Relaxed structures: Cmce P(010) on I4/mmm Ba2ZnN2(110)

8 cells of P(010) on 3 of Ba2ZnN2(110), with [101] along [3-3-1]; the film is strained by −1.8% and −1.9% in the plane and +0.5% along its normal. The learned potential PET-MAD placed the film on the substrate, for up to three pairs of terminations. DFT then relaxed up to 6 Å on each side of the interface, with the rest of the substrate held and the rest of the film rigid, and the same atoms of each slab alone.

The interface (Ba48N48P160Zn24), relaxed in r2SCAN+rVV10:
280
Lattice="-8.7945 -6.4571 0 8.7945 -6.4571 0 0 0 60.48" pbc="T T F"
Ba 0 -10.822 6.654
Ba -2.93 -8.548 6.654
Ba 2.933 -8.548 6.654
Zn -5.873 -6.461 6.681
Zn -0.01 -6.461 6.681
Zn 5.853 -6.461 6.681
Ba -2.931 -4.365 6.654
Ba 2.932 -4.365 6.654
Ba 0.001 -2.091 6.654
N -5.887 -8.277 6.797
N -0.024 -8.277 6.797
N 5.839 -8.277 6.797
N -5.868 -4.646 6.794
N -0.005 -4.646 6.794
N 5.858 -4.646 6.794
N -0.006 -11.095 9.471
N -2.942 -8.276 9.472
N 2.921 -8.276 9.472
Zn -2.937 -6.457 9.478
Zn 2.926 -6.457 9.478
Zn 8.789 -6.457 9.478
N -2.938 -4.638 9.471
N 2.925 -4.638 9.471
N -0.011 -1.819 9.472
Ba -5.866 -8.456 9.568
Ba -0.003 -8.456 9.568
Ba 5.86 -8.456 9.568
Ba -5.864 -4.455 9.566
Ba -0.001 -4.455 9.566
Ba 5.862 -4.455 9.566
Ba 0 -10.908 12.485
Ba -2.931 -8.463 12.485
Ba 2.932 -8.463 12.485
N -5.863 -8.281 12.485
N 0 -8.281 12.485
N 5.863 -8.281 12.485
Zn -5.863 -6.457 12.485
Zn 0 -6.457 12.485
Zn 5.863 -6.457 12.485
N -5.863 -4.633 12.485
N 0 -4.633 12.485
N 5.863 -4.633 12.485
Ba -2.931 -4.451 12.485
Ba 2.932 -4.451 12.485
Ba 0 -2.006 12.485
N 0 -11.09 15.416
Ba -5.863 -8.463 15.416
Ba 0 -8.463 15.416
Ba 5.863 -8.463 15.416
N -2.931 -8.281 15.416
N 2.932 -8.281 15.416
Zn -2.932 -6.457 15.416
Zn 2.932 -6.457 15.416
N -2.931 -4.633 15.416
N 2.932 -4.633 15.416
Ba -5.863 -4.451 15.416
Ba 0 -4.451 15.416
Ba 5.863 -4.451 15.416
N 0 -1.824 15.416
Zn 0 0 15.416
Ba 0 -10.908 18.348
Ba -2.931 -8.463 18.348
Ba 2.932 -8.463 18.348
N -5.863 -8.281 18.348
N 0 -8.281 18.348
N 5.863 -8.281 18.348
Zn -5.863 -6.457 18.348
Zn 0 -6.457 18.348
Zn 5.863 -6.457 18.348
N -5.863 -4.633 18.348
N 0 -4.633 18.348
N 5.863 -4.633 18.348
Ba -2.931 -4.451 18.348
Ba 2.932 -4.451 18.348
Ba 0 -2.006 18.348
N 0 -11.09 21.279
Ba -5.863 -8.463 21.279
Ba 0 -8.463 21.279
Ba 5.863 -8.463 21.279
N -2.931 -8.281 21.279
N 2.932 -8.281 21.279
Zn -2.932 -6.457 21.279
Zn 2.932 -6.457 21.279
N -2.931 -4.633 21.279
N 2.932 -4.633 21.279
Ba -5.863 -4.451 21.279
Ba 0 -4.451 21.279
Ba 5.863 -4.451 21.279
N 0 -1.824 21.279
Zn 0 0 21.279
Ba 0.022 -10.905 24.21
Ba -2.923 -8.455 24.194
Ba 2.909 -8.456 24.228
N -0.004 -8.27 24.244
N 5.857 -8.268 24.239
Zn 5.86 -6.456 24.228
N -0.004 -4.642 24.243
N 5.857 -4.643 24.238
Ba -2.924 -4.457 24.194
Ba 2.909 -4.454 24.228
Ba 0.021 -2.007 24.21
N -5.846 -8.27 24.257
Zn -5.848 -6.455 24.267
Zn -0.005 -6.456 24.267
N -5.846 -4.64 24.259
N 0.011 -11.101 26.905
N -2.909 -8.278 26.93
N -2.912 -4.637 26.929
N 0.008 -1.814 26.905
N 2.92 -8.273 26.955
Zn -2.91 -6.457 27.039
N 2.921 -4.632 26.956
Ba 5.872 -8.507 27.088
Zn -8.782 -6.457 27.053
Zn 2.913 -6.453 27.104
Ba 5.873 -4.406 27.087
Ba -0.036 -8.557 27.243
Ba -5.824 -8.52 27.201
Ba -5.823 -4.386 27.206
Ba -0.039 -4.359 27.24
P -1.844 -6.407 30.224
P -1.819 -9.633 30.302
P -3.328 -8.036 30.286
P -6.265 -6.408 30.317
P 2.683 -6.408 30.338
P 7.003 -6.409 30.346
P -3.328 -4.778 30.286
P -1.815 -3.185 30.306
P 1.067 -11.233 30.389
P 2.601 -9.66 30.383
P 1.188 -8.008 30.363
P 5.517 -8.012 30.394
P 1.186 -4.81 30.367
P 5.515 -4.807 30.396
P 2.595 -3.156 30.39
P 1.065 -1.58 30.391
P -5.465 -6.408 32.443
P -1.12 -6.408 32.386
P 0.369 -11.244 32.543
P 3.332 -9.655 32.519
P -1.1 -9.62 32.458
P -3.975 -8.007 32.475
P 0.374 -8.004 32.471
P 4.801 -8.029 32.538
P 3.324 -6.409 32.515
P 7.691 -6.408 32.513
P -3.977 -4.808 32.474
P 0.376 -4.815 32.476
P 4.801 -4.787 32.54
P -1.096 -3.197 32.46
P 3.333 -3.159 32.522
P 0.371 -1.571 32.545
P -1.725 -11.252 35.709
P -3.198 -9.638 35.712
P 1.199 -9.638 35.712
P -6.122 -8.024 35.709
P -1.725 -8.024 35.709
P 2.673 -8.024 35.709
P -7.596 -6.409 35.712
P -3.198 -6.409 35.712
P 1.199 -6.409 35.712
P 5.596 -6.409 35.712
P -6.122 -4.795 35.709
P -1.725 -4.795 35.709
P 2.673 -4.795 35.709
P -3.198 -3.181 35.712
P 1.199 -3.181 35.712
P -1.725 -1.567 35.709
P -1 -11.248 37.839
P -3.925 -9.634 37.841
P 0.473 -9.634 37.841
P -5.397 -8.02 37.839
P -1 -8.02 37.839
P 3.397 -8.02 37.839
P -8.322 -6.406 37.841
P -3.924 -6.406 37.841
P 0.473 -6.406 37.841
P 4.87 -6.406 37.841
P -5.397 -4.791 37.839
P -1 -4.791 37.839
P 3.397 -4.791 37.839
P -3.925 -3.177 37.841
P 0.473 -3.177 37.841
P -1 -1.563 37.839
P 1.199 -11.252 41.069
P -1.725 -9.638 41.067
P 2.673 -9.638 41.067
P -3.198 -8.024 41.069
P 1.199 -8.024 41.069
P 5.596 -8.024 41.069
P -6.122 -6.409 41.067
P -1.725 -6.409 41.067
P 2.673 -6.409 41.067
P 7.07 -6.409 41.067
P -3.198 -4.795 41.069
P 1.199 -4.795 41.069
P 5.596 -4.795 41.069
P -1.725 -3.181 41.067
P 2.673 -3.181 41.067
P 1.199 -1.567 41.069
P 0.473 -11.249 43.198
P -1 -9.634 43.196
P 3.397 -9.634 43.196
P -3.924 -8.02 43.198
P 0.473 -8.02 43.198
P 4.87 -8.02 43.198
P -5.397 -6.406 43.196
P -1 -6.406 43.196
P 3.397 -6.406 43.196
P 7.795 -6.406 43.196
P -3.924 -4.792 43.198
P 0.473 -4.792 43.198
P 4.87 -4.792 43.198
P -1 -3.177 43.196
P 3.397 -3.177 43.196
P 0.473 -1.563 43.198
P -1.725 -11.252 46.424
P -3.198 -9.638 46.427
P 1.199 -9.638 46.427
P -6.122 -8.024 46.424
P -1.725 -8.024 46.424
P 2.673 -8.024 46.424
P -7.596 -6.409 46.427
P -3.198 -6.409 46.427
P 1.199 -6.409 46.427
P 5.596 -6.409 46.427
P -6.122 -4.795 46.424
P -1.725 -4.795 46.424
P 2.673 -4.795 46.424
P -3.198 -3.181 46.427
P 1.199 -3.181 46.427
P -1.725 -1.567 46.424
P -1 -11.248 48.554
P -3.925 -9.634 48.556
P 0.473 -9.634 48.556
P -5.397 -8.02 48.554
P -1 -8.02 48.554
P 3.397 -8.02 48.554
P -8.322 -6.406 48.556
P -3.924 -6.406 48.556
P 0.473 -6.406 48.556
P 4.87 -6.406 48.556
P -5.397 -4.791 48.554
P -1 -4.791 48.554
P 3.397 -4.791 48.554
P -3.925 -3.177 48.556
P 0.473 -3.177 48.556
P -1 -1.563 48.554
P 1.138 -11.246 51.776
P -1.79 -9.631 51.764
P 2.608 -9.631 51.764
P -3.26 -8.017 51.776
P 1.138 -8.017 51.776
P 5.535 -8.017 51.776
P -6.187 -6.402 51.764
P -1.79 -6.402 51.764
P 2.608 -6.402 51.764
P 7.005 -6.402 51.764
P -3.26 -4.788 51.776
P 1.138 -4.788 51.776
P 5.535 -4.788 51.776
P -1.79 -3.174 51.764
P 2.608 -3.174 51.764
P 1.138 -1.56 51.776
P 0.405 -11.243 53.885
P -1.059 -9.63 53.875
P 3.338 -9.63 53.875
P -3.992 -8.014 53.885
P 0.405 -8.014 53.885
P 4.802 -8.014 53.885
P -5.456 -6.401 53.875
P -1.059 -6.401 53.875
P 3.338 -6.401 53.875
P 7.735 -6.401 53.875
P -3.992 -4.786 53.885
P 0.405 -4.786 53.885
P 4.802 -4.786 53.885
P -1.059 -3.173 53.875
P 3.338 -3.173 53.875
P 0.405 -1.557 53.885

The strained slab of Cmce P(010) alone (P160), relaxed in r2SCAN+rVV10:
160
Lattice="-8.7945 -6.4571 0 8.7945 -6.4571 0 0 0 38.4" pbc="T T F"
P 1.168 -11.246 7.444
P -1.758 -9.633 7.436
P 2.639 -9.632 7.436
P -3.229 -8.017 7.444
P 1.168 -8.017 7.444
P 5.565 -8.018 7.444
P -6.155 -6.403 7.435
P -1.757 -6.404 7.435
P 2.64 -6.404 7.436
P 7.036 -6.404 7.436
P -3.229 -4.79 7.444
P 1.168 -4.79 7.444
P 5.565 -4.79 7.444
P -1.758 -3.176 7.436
P 2.64 -3.176 7.436
P 1.169 -1.561 7.444
P 0.445 -11.247 9.574
P -1.034 -9.633 9.565
P 3.363 -9.632 9.565
P -3.952 -8.017 9.574
P 0.446 -8.019 9.574
P 4.842 -8.018 9.574
P -5.431 -6.403 9.564
P -1.032 -6.404 9.564
P 3.364 -6.404 9.565
P 7.761 -6.404 9.565
P -3.953 -4.789 9.573
P 0.446 -4.791 9.574
P 4.842 -4.79 9.574
P -1.032 -3.177 9.564
P 3.364 -3.175 9.564
P 0.445 -1.562 9.574
P -1.648 -11.253 12.775
P -3.122 -9.638 12.777
P 1.275 -9.638 12.777
P -6.046 -8.024 12.775
P -1.648 -8.024 12.775
P 2.749 -8.024 12.775
P -7.519 -6.41 12.777
P -3.122 -6.41 12.777
P 1.275 -6.41 12.777
P 5.672 -6.41 12.777
P -6.046 -4.795 12.775
P -1.648 -4.796 12.775
P 2.749 -4.796 12.775
P -3.122 -3.181 12.777
P 1.275 -3.181 12.777
P -1.648 -1.567 12.775
P -0.924 -11.249 14.904
P -3.848 -9.635 14.906
P 0.549 -9.635 14.906
P -5.321 -8.02 14.904
P -0.924 -8.02 14.904
P 3.474 -8.02 14.904
P -8.245 -6.406 14.906
P -3.848 -6.406 14.906
P 0.549 -6.406 14.906
P 4.946 -6.406 14.906
P -5.321 -4.792 14.904
P -0.924 -4.792 14.904
P 3.474 -4.792 14.904
P -3.848 -3.178 14.906
P 0.549 -3.178 14.906
P -0.924 -1.563 14.904
P 1.275 -11.253 18.135
P -1.648 -9.638 18.132
P 2.749 -9.638 18.132
P -3.122 -8.024 18.135
P 1.275 -8.024 18.135
P 5.672 -8.024 18.135
P -6.046 -6.41 18.132
P -1.648 -6.41 18.132
P 2.749 -6.41 18.132
P 7.146 -6.41 18.132
P -3.122 -4.795 18.135
P 1.275 -4.796 18.135
P 5.672 -4.796 18.135
P -1.648 -3.181 18.132
P 2.749 -3.181 18.132
P 1.275 -1.567 18.135
P 0.549 -11.249 20.264
P -0.924 -9.635 20.262
P 3.474 -9.635 20.262
P -3.848 -8.021 20.264
P 0.549 -8.021 20.264
P 4.946 -8.021 20.264
P -5.321 -6.406 20.262
P -0.924 -6.406 20.262
P 3.474 -6.406 20.262
P 7.871 -6.406 20.262
P -3.848 -4.792 20.264
P 0.549 -4.792 20.264
P 4.946 -4.792 20.264
P -0.924 -3.177 20.262
P 3.474 -3.177 20.262
P 0.549 -1.564 20.264
P -1.648 -11.253 23.49
P -3.122 -9.638 23.492
P 1.275 -9.638 23.492
P -6.046 -8.024 23.49
P -1.648 -8.024 23.49
P 2.749 -8.024 23.49
P -7.519 -6.41 23.492
P -3.122 -6.41 23.492
P 1.275 -6.41 23.492
P 5.672 -6.41 23.492
P -6.046 -4.795 23.49
P -1.648 -4.796 23.49
P 2.749 -4.796 23.49
P -3.122 -3.181 23.492
P 1.275 -3.181 23.492
P -1.648 -1.567 23.49
P -0.924 -11.249 25.62
P -3.848 -9.635 25.622
P 0.549 -9.635 25.622
P -5.321 -8.02 25.62
P -0.924 -8.02 25.62
P 3.474 -8.02 25.62
P -8.245 -6.406 25.622
P -3.848 -6.406 25.622
P 0.549 -6.406 25.622
P 4.946 -6.406 25.622
P -5.321 -4.792 25.62
P -0.924 -4.792 25.62
P 3.474 -4.792 25.62
P -3.848 -3.178 25.622
P 0.549 -3.178 25.622
P -0.924 -1.563 25.62
P 1.214 -11.246 28.841
P -1.713 -9.631 28.83
P 2.684 -9.631 28.83
P -3.183 -8.017 28.841
P 1.214 -8.017 28.841
P 5.611 -8.017 28.841
P -6.111 -6.402 28.83
P -1.713 -6.403 28.83
P 2.684 -6.403 28.83
P 7.081 -6.403 28.83
P -3.183 -4.789 28.841
P 1.214 -4.789 28.841
P 5.611 -4.789 28.841
P -1.713 -3.174 28.83
P 2.684 -3.174 28.83
P 1.214 -1.56 28.841
P -0.983 -9.63 30.941
P 3.414 -9.63 30.941
P -5.38 -6.401 30.941
P -0.983 -6.401 30.941
P 3.414 -6.401 30.941
P 7.812 -6.401 30.941
P -0.983 -3.173 30.941
P 3.414 -3.173 30.941
P 0.481 -11.243 30.95
P -3.916 -8.015 30.95
P 0.481 -8.015 30.95
P 4.878 -8.015 30.95
P -3.916 -4.786 30.95
P 0.481 -4.786 30.95
P 4.878 -4.786 30.95
P 0.481 -1.558 30.95
